Relaxed structures from a DFT study of OH on Te's site in free-standing monolayer 2H-MoTe2

They can include metastable forms and reference structures, such as a clean host or a free molecule. Learned potentials proposed many of the starting structures, and made any amorphous part.

A slab (HMo36OTe71, charge -1, net moment 2 μB), relaxed in HSE06:
109
Lattice="21.0747 0 0 -10.5374 18.2512 0 0 0 20" pbc="T T F"
Te -0.071 1.867 7.963
Te 17.556 2.012 8.309
Te 0.013 8.219 8.286
Te 8.742 17.149 8.306
Te -8.797 17.187 8.316
Te 7.049 2.019 8.371
Te 10.549 2.03 8.414
Te 14.064 2.028 8.404
Te 3.493 2.061 8.384
Te -1.723 5.032 8.386
Te 1.762 5.019 8.447
Te 5.27 5.073 8.407
Te 8.781 5.06 8.431
Te 12.301 5.062 8.414
Te 15.818 5.06 8.373
Te -3.484 8.107 8.404
Te 7.01 8.111 8.431
Te 10.537 8.093 8.424
Te 14.065 8.095 8.425
Te 3.506 8.155 8.369
Te -5.266 11.144 8.405
Te 8.777 11.129 8.415
Te 12.298 11.126 8.413
Te -1.763 11.183 8.41
Te 1.761 11.185 8.418
Te 5.267 11.16 8.404
Te 10.531 14.147 8.371
Te -7.025 14.175 8.398
Te -3.516 14.203 8.4
Te -0.003 14.215 8.397
Te 3.504 14.203 8.399
Te 7.008 14.162 8.386
Te -5.272 17.238 8.366
Te -1.759 17.245 8.416
Te 1.752 17.242 8.401
Te 5.248 17.217 8.357
H -0.1 3.781 9.947
Mo 21.013 0.049 10.006
Mo 1.409 2.723 10.036
Mo -1.607 2.79 10.039
Mo -0.008 6.32 10.13
Mo 8.781 15.177 10.149
Mo 12.258 15.198 10.148
Mo -7.067 18.226 10.114
Mo 7.032 18.235 10.106
Mo 6.999 0.011 10.18
Mo 10.548 0.006 10.196
Mo 5.336 3.024 10.173
Mo 8.781 3.012 10.202
Mo 12.314 3.039 10.198
Mo 15.867 3.037 10.158
Mo 14.076 6.049 10.194
Mo 17.562 6.049 10.156
Mo 7.021 6.08 10.205
Mo 10.552 6.069 10.21
Mo 3.551 6.185 10.177
Mo -5.241 9.12 10.194
Mo -1.714 9.139 10.177
Mo 1.738 9.136 10.181
Mo 8.782 9.115 10.209
Mo 12.297 9.106 10.206
Mo 5.24 9.155 10.201
Mo -3.531 12.182 10.193
Mo -0.005 12.204 10.192
Mo 3.53 12.192 10.195
Mo 7.022 12.162 10.195
Mo 10.538 12.153 10.189
Mo 14.051 12.153 10.193
Mo -5.277 15.224 10.173
Mo -1.758 15.211 10.191
Mo 1.752 15.221 10.191
Mo 5.273 15.216 10.172
Mo 3.532 18.24 10.175
O -0.114 1.794 11.03
Te -1.668 4.933 11.835
Te 1.702 4.929 11.789
Te 3.373 2.042 11.852
Te 17.684 1.994 11.915
Te -7.05 14.216 11.949
Te 5.31 17.249 11.944
Te -8.877 17.299 11.874
Te -5.331 17.264 11.944
Te 8.816 17.268 11.883
Te 7.016 2.01 12.003
Te 10.553 2.025 11.987
Te 14.109 2.023 11.953
Te 15.859 5.04 11.97
Te 5.24 5.054 11.967
Te 8.775 5.053 11.984
Te 12.317 5.056 11.992
Te -3.464 8.072 11.95
Te 3.486 8.135 12.006
Te 7.002 8.111 11.982
Te 10.539 8.096 11.996
Te 14.077 8.089 11.975
Te 0.01 8.163 12.037
Te -5.266 11.147 11.984
Te 8.781 11.149 11.983
Te 12.296 11.143 11.982
Te -1.761 11.167 11.966
Te 1.757 11.173 11.962
Te 5.267 11.169 11.992
Te -3.532 14.215 11.973
Te -0.003 14.215 11.987
Te 3.521 14.219 11.974
Te 7.033 14.206 11.961
Te 10.531 14.195 11.958
Te -1.774 17.247 11.964
Te 1.773 17.247 11.976

A slab (HMo36OTe71, charge -1), relaxed in HSE06:
109
Lattice="21.0747 0 0 -10.5374 18.2512 0 0 0 20" pbc="T T F"
Te -0.002 2.03 7.78
Te 7.016 2.034 8.237
Te 10.538 2.031 8.244
Te 14.058 2.034 8.237
Te 3.473 2.074 8.221
Te 17.6 2.075 8.22
Te -1.779 5.012 8.221
Te 1.779 5.012 8.221
Te 5.283 5.076 8.213
Te 15.792 5.077 8.215
Te -3.515 8.1 8.236
Te 0 8.097 8.196
Te 3.515 8.1 8.234
Te -1.758 11.145 8.243
Te 1.758 11.145 8.242
Te -5.271 11.151 8.244
Te 5.272 11.151 8.242
Te -7.035 14.198 8.235
Te -3.52 14.197 8.244
Te 0 14.195 8.231
Te 3.521 14.197 8.243
Te 7.035 14.198 8.234
Te 10.538 14.177 8.213
Te -8.844 17.245 8.223
Te -5.282 17.244 8.198
Te -1.762 17.242 8.244
Te 1.762 17.242 8.244
Te 5.282 17.244 8.198
Te 8.844 17.245 8.223
Te 8.783 5.068 8.26
Te 12.293 5.068 8.261
Te 7.026 8.111 8.258
Te 10.538 8.11 8.255
Te 14.05 8.112 8.26
Te 8.781 11.151 8.259
Te 12.296 11.151 8.26
Mo -0.001 0.348 9.883
Mo -1.462 2.87 9.883
Mo 1.459 2.869 9.883
Mo 3.496 0.009 9.962
Mo 6.992 -0.001 10.014
Mo 10.538 0.008 10.028
Mo 14.083 -0.001 10.015
Mo 17.579 0.01 9.962
Mo 8.778 3.029 10.035
Mo 12.297 3.029 10.035
Mo 5.273 3.088 10.01
Mo 15.801 3.089 10.011
Mo 0 6.065 9.961
Mo 3.557 6.065 10.009
Mo 7.013 6.075 10.036
Mo 10.538 6.087 10.045
Mo 14.062 6.076 10.039
Mo 17.518 6.065 10.01
Mo -5.257 9.128 10.035
Mo -1.74 9.097 10.013
Mo 1.74 9.097 10.012
Mo 5.257 9.128 10.032
Mo 8.785 9.122 10.043
Mo 12.291 9.122 10.044
Mo -7.016 12.175 10.034
Mo -3.52 12.162 10.027
Mo 0 12.17 10.02
Mo 3.521 12.162 10.025
Mo 7.016 12.175 10.033
Mo 10.538 12.179 10.037
Mo -5.286 15.237 10.014
Mo -1.753 15.207 10.021
Mo 1.754 15.207 10.021
Mo 5.286 15.237 10.013
Mo 8.819 15.176 10.009
Mo 12.256 15.176 10.01
O -0.003 2.029 11.246
Te 3.374 2.052 11.711
Te 17.701 2.053 11.711
Te -1.709 4.937 11.71
Te 1.709 4.937 11.708
Te -8.874 17.342 11.708
Te 8.874 17.342 11.707
Te 6.988 2.025 11.805
Te 10.537 2.023 11.823
Te 14.087 2.024 11.806
Te 5.259 5.063 11.831
Te 8.775 5.06 11.82
Te 12.3 5.06 11.821
Te 15.817 5.063 11.833
Te 0.001 8.046 11.792
Te -3.491 8.081 11.806
Te 3.493 8.081 11.804
Te 7.014 8.109 11.819
Te 10.537 8.111 11.835
Te 14.061 8.11 11.821
Te -1.752 11.134 11.798
Te 1.753 11.134 11.797
Te -5.264 11.155 11.822
Te 5.265 11.154 11.82
Te 8.777 11.162 11.819
Te 12.298 11.162 11.82
Te -7.041 14.227 11.806
Te -3.527 14.207 11.798
Te 0.001 14.194 11.81
Te 3.528 14.207 11.797
Te 7.041 14.226 11.805
Te 10.537 14.205 11.831
Te -1.774 17.242 11.799
Te 1.775 17.242 11.799
Te -5.326 17.269 11.793
Te 5.326 17.269 11.793
H -0.004 2.03 12.22

A slab (HMo36OTe71, charge -1, net moment 2 μB), relaxed in HSE06:
109
Lattice="21.0747 0 0 -10.5374 18.2512 0 0 0 20" pbc="T T F"
Te -0.024 2.045 8.082
Te 3.565 1.999 8.218
Te 17.51 2.036 8.243
Te -1.789 5.11 8.243
Te -8.728 17.21 8.218
Te 7.039 2.026 8.305
Te 10.537 2.027 8.311
Te 14.035 2.026 8.312
Te 1.73 5.025 8.308
Te 5.263 5.062 8.299
Te 8.778 5.071 8.315
Te 12.282 5.073 8.318
Te 15.783 5.083 8.294
Te -3.518 8.126 8.307
Te -0.002 8.141 8.266
Te 3.507 8.097 8.304
Te 7.019 8.108 8.324
Te 10.53 8.117 8.32
Te 14.041 8.12 8.317
Te -5.267 11.157 8.307
Te -1.753 11.163 8.302
Te 1.763 11.154 8.312
Te 5.273 11.152 8.317
Te 8.781 11.162 8.323
Te 12.291 11.157 8.313
Te -7.014 14.186 8.302
Te -3.495 14.187 8.299
Te 0.009 14.193 8.304
Te 3.517 14.193 8.314
Te 7.035 14.21 8.306
Te 10.541 14.207 8.299
Te -5.227 17.215 8.277
Te -1.739 17.23 8.301
Te 1.751 17.233 8.306
Te 5.244 17.227 8.271
Te 8.805 17.285 8.309
Mo 0.151 0.053 9.981
Mo 1.789 2.885 9.982
Mo 19.273 3.064 9.984
Mo -0.055 6.132 10.048
Mo -6.996 18.237 10.04
Mo 17.494 0.028 10.051
Mo 5.251 3.019 10.073
Mo 8.784 3.042 10.098
Mo 12.282 3.042 10.099
Mo 15.799 3.058 10.077
Mo 3.509 6.063 10.078
Mo 7.015 6.067 10.099
Mo 10.528 6.088 10.106
Mo 14.041 6.09 10.097
Mo 17.545 6.085 10.075
Mo -5.272 9.137 10.096
Mo -1.741 9.139 10.083
Mo 1.749 9.115 10.086
Mo 5.255 9.12 10.101
Mo 8.777 9.129 10.107
Mo 12.286 9.134 10.104
Mo -7.022 12.167 10.095
Mo -3.508 12.17 10.092
Mo 0.002 12.17 10.093
Mo 3.518 12.166 10.099
Mo 7.024 12.183 10.101
Mo 10.547 12.186 10.098
Mo -8.768 15.238 10.071
Mo -5.25 15.204 10.079
Mo -1.747 15.205 10.091
Mo 1.755 15.209 10.095
Mo 5.276 15.223 10.089
Mo 8.798 15.225 10.079
Mo -3.497 18.24 10.081
Mo 0.001 18.248 10.096
Mo 3.51 18.233 10.088
O -0.038 2.053 10.958
Te 17.587 2.038 11.846
Te -1.751 5.046 11.841
Te 1.693 4.954 11.772
Te 8.853 17.353 11.773
H -0.043 2.045 11.918
Te 3.485 1.985 11.861
Te 7.012 2.02 11.864
Te 10.535 2.024 11.887
Te 14.059 2.025 11.866
Te 5.241 5.044 11.87
Te 8.771 5.065 11.889
Te 12.291 5.07 11.886
Te 15.807 5.072 11.872
Te -3.504 8.108 11.863
Te -0.004 8.103 11.877
Te 3.491 8.079 11.874
Te 7.012 8.103 11.883
Te 10.532 8.117 11.893
Te 14.05 8.117 11.883
Te 1.757 11.143 11.874
Te -5.265 11.159 11.883
Te -1.753 11.153 11.878
Te 5.271 11.153 11.886
Te 8.784 11.171 11.883
Te 12.295 11.167 11.887
Te -7.023 14.212 11.863
Te -3.506 14.195 11.876
Te 0.005 14.193 11.882
Te 3.523 14.2 11.876
Te 7.045 14.231 11.876
Te 10.549 14.234 11.868
Te -5.263 17.234 11.855
Te -1.753 17.232 11.878
Te 1.759 17.236 11.882
Te 5.276 17.247 11.881
Te -8.758 17.286 11.857

A slab (HMo36OTe71, charge -1, net moment 4 μB), relaxed in HSE06:
109
Lattice="21.0747 0 0 -10.5374 18.2512 0 0 0 20" pbc="T T F"
Te -0.075 1.878 7.949
Te 7.093 1.992 8.303
Te 17.555 2.015 8.292
Te 0.011 8.231 8.284
Te 3.496 8.198 8.308
Te -8.794 17.192 8.297
Te 5.254 17.218 8.339
Te 8.748 17.152 8.29
Te 10.558 2.033 8.406
Te 14.071 2.03 8.384
Te 3.499 2.07 8.4
Te -1.726 5.04 8.377
Te 8.771 5.054 8.413
Te 12.3 5.065 8.395
Te 15.817 5.065 8.364
Te -3.486 8.11 8.393
Te 6.999 8.098 8.415
Te 10.527 8.088 8.42
Te 14.061 8.097 8.409
Te -5.27 11.144 8.39
Te 8.777 11.124 8.394
Te 12.296 11.124 8.395
Te -1.766 11.188 8.39
Te 1.757 11.197 8.398
Te 5.271 11.156 8.399
Te 10.533 14.146 8.356
Te -7.023 14.18 8.381
Te -3.514 14.202 8.375
Te 0.003 14.216 8.374
Te 3.511 14.205 8.374
Te 7.013 14.162 8.362
Te -5.26 17.242 8.357
Te -1.745 17.236 8.392
Te 1.762 17.243 8.374
Te 1.752 5.037 8.46
Te 5.213 5.045 8.477
H -0.119 3.791 9.945
Mo 21.015 0.05 9.992
Mo 1.375 2.718 10.037
Mo 19.453 2.796 10.03
Mo 15.869 3.036 10.144
Mo 17.56 6.053 10.147
Mo -0.024 6.332 10.127
Mo 8.78 15.178 10.13
Mo 12.259 15.204 10.13
Mo -7.066 18.215 10.102
Mo 7.036 18.238 10.088
Mo 7.03 0.016 10.163
Mo 5.439 2.899 10.173
Mo 8.773 3.009 10.188
Mo 12.329 3.046 10.181
Mo 7.038 6.083 10.198
Mo 10.545 6.05 10.197
Mo 14.068 6.054 10.181
Mo 3.485 6.322 10.177
Mo -5.246 9.121 10.18
Mo 5.227 9.135 10.189
Mo 8.762 9.117 10.195
Mo 12.297 9.108 10.191
Mo -1.721 9.154 10.166
Mo 1.75 9.158 10.17
Mo 10.537 12.146 10.172
Mo -3.531 12.187 10.173
Mo -0.009 12.21 10.172
Mo 3.525 12.2 10.175
Mo 7.035 12.167 10.177
Mo 14.046 12.155 10.175
Mo -5.267 15.222 10.154
Mo -1.754 15.204 10.168
Mo 1.762 15.224 10.167
Mo 5.279 15.212 10.15
Mo 0.022 18.247 10.174
Mo 3.535 18.242 10.154
O -0.134 1.791 11.028
Te 3.391 2.05 11.821
Te -1.678 4.938 11.832
Te 1.698 4.95 11.773
Te 14.114 2.021 11.938
Te 17.678 1.991 11.905
Te 5.192 5.029 11.891
Te -3.469 8.079 11.939
Te 1.753 11.194 11.948
Te -7.048 14.22 11.929
Te 7.036 14.208 11.945
Te 10.532 14.194 11.936
Te -1.756 17.233 11.946
Te 5.313 17.247 11.922
Te -8.876 17.3 11.864
Te -5.314 17.263 11.921
Te 8.818 17.267 11.866
Te 7.074 1.974 12.049
Te 10.566 2.022 11.959
Te 8.77 5.044 11.979
Te 15.852 5.042 11.955
Te 12.316 5.056 11.981
Te 6.993 8.103 11.977
Te 10.531 8.092 11.971
Te 14.073 8.092 11.963
Te 0.007 8.187 12.023
Te 8.781 11.148 11.972
Te 12.295 11.144 11.967
Te -5.268 11.152 11.965
Te -1.765 11.18 11.952
Te 5.271 11.172 11.964
Te -3.527 14.215 11.956
Te 0.005 14.22 11.963
Te 3.526 14.223 11.954
Te 1.782 17.246 11.956
Te 3.477 8.191 12.051

A slab (HMo36OTe71, charge -1), relaxed in HSE06:
109
Lattice="21.0747 0 0 -10.5374 18.2512 0 0 0 20" pbc="T T F"
Te -0.069 1.866 7.964
Te 17.559 2.011 8.309
Te 0.012 8.22 8.284
Te 8.744 17.15 8.305
Te -8.797 17.187 8.313
Te 7.046 2.02 8.365
Te 10.549 2.03 8.406
Te 14.066 2.027 8.4
Te 3.49 2.062 8.378
Te -1.724 5.03 8.386
Te 1.758 5.02 8.447
Te 5.269 5.071 8.401
Te 8.779 5.06 8.425
Te 12.3 5.061 8.408
Te 15.819 5.059 8.371
Te -3.485 8.104 8.401
Te 7.009 8.109 8.426
Te 10.536 8.092 8.418
Te 14.064 8.093 8.42
Te 3.506 8.152 8.37
Te -5.267 11.141 8.398
Te 8.777 11.128 8.411
Te 12.297 11.124 8.407
Te -1.763 11.181 8.403
Te 1.762 11.183 8.414
Te 5.267 11.158 8.399
Te 10.531 14.147 8.366
Te -7.026 14.174 8.39
Te -3.517 14.202 8.391
Te -0.002 14.213 8.389
Te 3.506 14.202 8.393
Te 7.009 14.161 8.382
Te -5.274 17.238 8.358
Te -1.759 17.245 8.405
Te 1.754 17.242 8.394
Te 5.25 17.217 8.353
H -0.097 3.777 9.949
Mo 21.015 0.049 10.005
Mo 1.412 2.723 10.036
Mo -1.605 2.789 10.04
Mo -0.015 6.323 10.13
Mo 8.782 15.176 10.146
Mo 12.259 15.197 10.143
Mo -7.067 18.228 10.109
Mo 7.033 18.234 10.104
Mo 6.999 0.009 10.171
Mo 10.548 0.005 10.187
Mo 5.332 3.024 10.168
Mo 8.781 3.011 10.194
Mo 12.313 3.037 10.192
Mo 15.867 3.036 10.156
Mo 14.075 6.048 10.19
Mo 17.561 6.047 10.154
Mo 7.02 6.078 10.2
Mo 10.551 6.067 10.204
Mo 3.555 6.177 10.176
Mo -5.243 9.119 10.189
Mo -1.715 9.14 10.173
Mo 1.737 9.135 10.178
Mo 8.781 9.113 10.203
Mo 12.296 9.104 10.2
Mo 5.241 9.154 10.197
Mo -3.532 12.181 10.184
Mo -0.006 12.203 10.185
Mo 3.531 12.191 10.189
Mo 7.022 12.161 10.19
Mo 10.538 12.151 10.184
Mo 14.051 12.152 10.185
Mo -5.277 15.224 10.165
Mo -1.759 15.21 10.181
Mo 1.753 15.219 10.183
Mo 5.274 15.215 10.167
Mo 3.533 18.239 10.17
O -0.112 1.793 11.029
Te -1.669 4.932 11.837
Te 1.699 4.932 11.791
Te 3.374 2.041 11.851
Te 14.107 2.022 11.949
Te 17.684 1.993 11.913
Te -3.466 8.072 11.947
Te -7.049 14.215 11.942
Te 5.31 17.247 11.941
Te -8.874 17.298 11.871
Te -5.33 17.263 11.936
Te 8.818 17.266 11.881
Te 7.015 2.008 11.993
Te 10.552 2.023 11.979
Te 5.243 5.05 11.966
Te 15.856 5.038 11.968
Te 8.774 5.051 11.977
Te 12.315 5.054 11.986
Te 3.486 8.133 12.001
Te 7.002 8.109 11.978
Te 10.539 8.094 11.99
Te 14.076 8.088 11.97
Te 0.008 8.168 12.036
Te -5.266 11.146 11.977
Te 8.781 11.147 11.978
Te 12.297 11.142 11.976
Te -1.763 11.169 11.96
Te 1.757 11.174 11.956
Te 5.267 11.168 11.989
Te -3.532 14.215 11.963
Te -0.004 14.215 11.977
Te 3.521 14.218 11.968
Te 7.033 14.205 11.957
Te 10.532 14.194 11.953
Te -1.774 17.246 11.955
Te 1.772 17.246 11.967

A slab (HMo36OTe71, charge -2, net moment 1 μB), relaxed in r2SCAN+rVV10:
109
Lattice="21.2375 0 0 -10.6187 18.3922 0 0 0 20" pbc="T T F"
Te -0.004 1.85 7.938
Te 0.001 8.267 8.308
Te -8.833 17.297 8.327
Te 8.832 17.295 8.326
Te 7.099 2.04 8.402
Te 10.619 2.045 8.438
Te 14.138 2.039 8.402
Te 3.556 2.069 8.377
Te 17.679 2.068 8.374
Te -1.776 5.057 8.437
Te 1.781 5.053 8.439
Te 5.317 5.114 8.411
Te 15.923 5.113 8.412
Te -3.528 8.199 8.406
Te 3.528 8.199 8.404
Te -5.305 11.244 8.43
Te 5.305 11.244 8.43
Te 8.844 11.219 8.446
Te 12.394 11.219 8.446
Te -1.775 11.265 8.439
Te 1.775 11.265 8.439
Te -7.066 14.282 8.415
Te -3.534 14.313 8.422
Te 0 14.322 8.42
Te 3.534 14.313 8.422
Te 7.066 14.281 8.415
Te 10.619 14.262 8.399
Te -5.295 17.364 8.381
Te -1.768 17.377 8.434
Te 1.768 17.377 8.433
Te 5.296 17.364 8.382
Te 8.847 5.102 8.458
Te 12.392 5.103 8.459
Te 7.065 8.173 8.459
Te 10.619 8.16 8.454
Te 14.173 8.174 8.458
Mo -0.002 0.038 10.026
Mo -1.491 2.736 10.033
Mo 1.483 2.733 10.035
H -0.002 3.777 9.957
Mo 0.005 6.348 10.146
Mo -7.1 18.367 10.129
Mo 7.103 18.37 10.128
Mo 7.06 0.007 10.206
Mo 10.619 0.006 10.228
Mo 14.177 0.008 10.206
Mo 8.843 3.037 10.235
Mo 12.396 3.036 10.235
Mo 5.364 3.074 10.196
Mo 15.875 3.071 10.195
Mo 7.065 6.121 10.236
Mo 10.619 6.123 10.248
Mo 14.175 6.123 10.236
Mo 3.589 6.184 10.197
Mo 17.652 6.182 10.198
Mo -5.277 9.22 10.231
Mo -1.741 9.199 10.207
Mo 1.742 9.2 10.207
Mo 5.276 9.219 10.231
Mo 8.849 9.186 10.245
Mo 12.389 9.186 10.244
Mo -7.072 12.26 10.228
Mo -3.554 12.283 10.225
Mo 0 12.295 10.221
Mo 3.554 12.284 10.225
Mo 7.072 12.259 10.228
Mo 10.618 12.253 10.225
Mo -5.31 15.34 10.202
Mo -1.768 15.331 10.221
Mo 1.768 15.331 10.221
Mo 5.311 15.339 10.202
Mo 8.859 15.308 10.179
Mo 12.378 15.308 10.179
O -0.005 1.768 11.088
Te -1.706 4.947 11.82
Te 1.711 4.944 11.818
Te 3.411 2.052 11.884
Te 17.825 2.051 11.885
Te -8.913 17.425 11.909
Te 8.911 17.424 11.91
Te 7.055 2.03 12.025
Te 10.619 2.036 12.031
Te 14.183 2.03 12.025
Te 5.277 5.09 12.013
Te 8.835 5.093 12.025
Te 12.404 5.093 12.024
Te 15.963 5.088 12.012
Te -3.503 8.17 12.021
Te 3.503 8.17 12.022
Te 7.051 8.171 12.019
Te 10.619 8.163 12.04
Te 14.187 8.171 12.02
Te -1.77 11.248 11.998
Te 1.77 11.248 11.998
Te 8.845 11.24 12.023
Te 12.392 11.24 12.023
Te -5.303 11.251 12.029
Te 5.303 11.251 12.029
Te -7.091 14.329 11.994
Te -3.551 14.329 12.011
Te 0 14.322 12.022
Te 3.552 14.329 12.011
Te 7.091 14.328 11.994
Te 10.619 14.316 11.994
Te -5.364 17.398 11.975
Te -1.788 17.38 12.005
Te 1.788 17.379 12.005
Te 5.365 17.398 11.974
Te 0.001 8.2 12.062

A slab (HMo36OTe71, charge -2, net moment 1 μB), relaxed in r2SCAN+rVV10:
109
Lattice="21.2375 0 0 -10.6187 18.3922 0 0 0 20" pbc="T T F"
Te -0.002 2.043 7.786
Te 14.153 2.046 8.25
Te 17.717 2.103 8.246
Te -1.81 5.063 8.245
Te 1.817 5.081 8.239
Te 5.335 5.125 8.241
Te 15.908 5.121 8.244
Te 0 8.163 8.222
Te 3.546 8.184 8.249
Te -7.076 14.295 8.25
Te 7.073 14.296 8.249
Te 10.617 14.278 8.242
Te 8.893 17.344 8.236
Te -5.329 17.382 8.223
Te 5.318 17.377 8.222
Te 7.089 2.047 8.251
Te 10.621 2.041 8.269
Te 3.511 2.117 8.258
Te 8.856 5.104 8.292
Te 12.386 5.105 8.294
Te -3.543 8.177 8.25
Te 7.08 8.177 8.295
Te 10.62 8.174 8.288
Te 14.161 8.179 8.294
Te -5.305 11.238 8.269
Te -1.771 11.235 8.27
Te 1.769 11.236 8.269
Te 5.308 11.241 8.271
Te 8.848 11.239 8.295
Te 12.397 11.237 8.291
Te -3.548 14.31 8.271
Te -0.003 14.307 8.257
Te 3.542 14.308 8.269
Te -8.928 17.36 8.259
Te -1.779 17.376 8.271
Te 1.773 17.374 8.27
Mo -0.047 0.334 9.895
Mo -1.473 2.895 9.892
Mo 1.458 2.932 9.895
Mo 3.515 0.016 9.984
Mo 7.046 0.006 10.046
Mo 14.185 0.006 10.044
Mo 17.717 0.005 9.981
Mo 5.36 3.111 10.042
Mo 15.885 3.106 10.04
Mo 0.005 6.112 9.982
Mo 17.643 6.146 10.04
Mo 3.605 6.155 10.039
Mo -1.76 9.17 10.044
Mo 1.76 9.172 10.044
Mo 5.324 15.348 10.044
Mo 8.858 15.263 10.039
Mo 12.379 15.262 10.041
Mo -5.331 15.353 10.046
Mo 10.617 0.006 10.061
Mo 8.854 3.041 10.07
Mo 12.392 3.039 10.07
Mo 7.078 6.121 10.074
Mo 10.618 6.134 10.083
Mo 14.167 6.126 10.074
Mo -5.284 9.206 10.07
Mo 5.287 9.207 10.069
Mo 8.855 9.194 10.083
Mo 12.386 9.196 10.083
Mo -7.055 12.269 10.07
Mo -3.544 12.26 10.061
Mo -0.001 12.268 10.054
Mo 3.541 12.261 10.06
Mo 7.06 12.277 10.069
Mo 10.628 12.269 10.074
Mo -1.768 15.326 10.055
Mo 1.763 15.325 10.054
O -0.003 2.043 11.239
Te 3.399 2.096 11.715
Te 17.831 2.08 11.727
Te -1.733 4.976 11.728
Te 1.742 4.996 11.734
Te -8.965 17.467 11.714
Te 8.929 17.452 11.737
Te 0 8.103 11.822
Te -1.764 11.221 11.837
Te 1.762 11.222 11.837
Te -3.556 14.322 11.837
Te 3.551 14.32 11.838
Te -5.38 17.411 11.824
Te -1.793 17.376 11.837
Te 1.788 17.375 11.837
Te 5.37 17.407 11.821
Te 7.057 2.035 11.858
Te 10.622 2.031 11.868
Te 14.187 2.034 11.857
Te 5.303 5.108 11.869
Te 8.847 5.094 11.863
Te 12.395 5.095 11.86
Te 15.939 5.103 11.865
Te -3.516 8.154 11.856
Te 3.519 8.161 11.856
Te 7.066 8.175 11.859
Te 10.62 8.175 11.88
Te 14.175 8.176 11.86
Te -5.297 11.243 11.867
Te 5.3 11.246 11.864
Te 8.843 11.253 11.858
Te 12.401 11.25 11.863
Te -7.082 14.328 11.858
Te -0.002 14.306 11.852
Te 7.08 14.331 11.856
Te 10.616 14.313 11.867
H -0.003 2.042 12.214

A slab (HMo36OTe71, charge -2, net moment 3 μB), relaxed in r2SCAN+rVV10:
109
Lattice="21.2375 0 0 -10.6187 18.3922 0 0 0 20" pbc="T T F"
Te -0.002 2.045 7.866
Te -0.002 8.166 8.244
Te -5.32 17.377 8.247
Te 5.317 17.376 8.246
Te 7.096 2.045 8.267
Te 10.617 2.041 8.291
Te 14.139 2.045 8.266
Te 3.543 2.105 8.263
Te 17.691 2.105 8.261
Te -1.827 5.084 8.26
Te 1.823 5.084 8.26
Te 5.336 5.126 8.265
Te 8.854 5.107 8.316
Te 12.381 5.107 8.317
Te 15.898 5.126 8.264
Te -3.551 8.192 8.265
Te 3.548 8.191 8.265
Te 7.079 8.183 8.317
Te 10.618 8.176 8.31
Te 14.156 8.183 8.317
Te -5.309 11.244 8.292
Te -1.772 11.237 8.291
Te 1.769 11.237 8.291
Te 5.306 11.243 8.292
Te 8.842 11.238 8.318
Te 12.393 11.238 8.319
Te -7.072 14.292 8.269
Te -3.545 14.309 8.292
Te -0.001 14.307 8.278
Te 3.543 14.309 8.291
Te 7.07 14.291 8.268
Te 10.618 14.275 8.268
Te -8.9 17.338 8.264
Te 8.898 17.338 8.264
Te -1.775 17.374 8.292
Te 1.772 17.374 8.292
Mo -0.001 0.276 9.916
Mo -1.536 2.93 9.913
Mo 1.531 2.932 9.914
Mo 3.518 0.013 10.002
Mo 17.716 0.013 10.001
Mo -0.001 6.109 9.998
Mo 7.053 0.009 10.066
Mo 10.617 0.004 10.083
Mo 14.182 0.009 10.065
Mo 8.849 3.039 10.092
Mo 12.387 3.038 10.091
Mo 5.37 3.103 10.06
Mo 15.865 3.103 10.06
Mo 7.075 6.13 10.096
Mo 10.617 6.139 10.106
Mo 14.16 6.131 10.096
Mo 3.6 6.167 10.059
Mo 17.634 6.168 10.059
Mo -5.287 9.212 10.092
Mo -1.766 9.172 10.064
Mo 1.763 9.172 10.064
Mo 5.284 9.212 10.091
Mo 8.854 9.194 10.107
Mo 12.381 9.194 10.107
Mo -7.056 12.277 10.094
Mo -3.544 12.261 10.083
Mo -0.001 12.269 10.076
Mo 3.541 12.261 10.082
Mo 7.054 12.276 10.093
Mo 10.617 12.267 10.099
Mo -5.33 15.346 10.067
Mo -1.766 15.325 10.077
Mo 1.763 15.325 10.076
Mo 5.327 15.346 10.066
Mo 8.849 15.258 10.063
Mo 12.386 15.258 10.063
O -0.003 2.048 11.164
Te 3.427 2.086 11.745
Te 17.807 2.085 11.744
Te -1.75 4.995 11.743
Te 1.746 4.996 11.744
Te -8.94 17.45 11.747
Te 8.937 17.45 11.746
Te -0.001 8.103 11.837
Te -5.373 17.409 11.841
Te 5.371 17.408 11.84
Te 7.061 2.034 11.882
Te 10.618 2.031 11.889
Te 14.174 2.033 11.881
Te 5.302 5.108 11.884
Te 8.844 5.096 11.882
Te 12.391 5.096 11.881
Te 15.933 5.107 11.883
Te -3.522 8.166 11.881
Te 3.519 8.166 11.88
Te 7.063 8.179 11.882
Te 10.617 8.175 11.906
Te 14.172 8.179 11.882
Te -5.298 11.248 11.89
Te -1.764 11.222 11.858
Te 1.762 11.222 11.858
Te 5.296 11.247 11.889
Te 8.837 11.251 11.884
Te 12.398 11.251 11.884
Te -7.079 14.328 11.884
Te -3.553 14.322 11.859
Te -0.001 14.306 11.874
Te 3.551 14.321 11.859
Te 7.076 14.327 11.883
Te 10.617 14.313 11.887
Te -1.791 17.375 11.859
Te 1.788 17.375 11.858
H -0.004 2.05 12.134
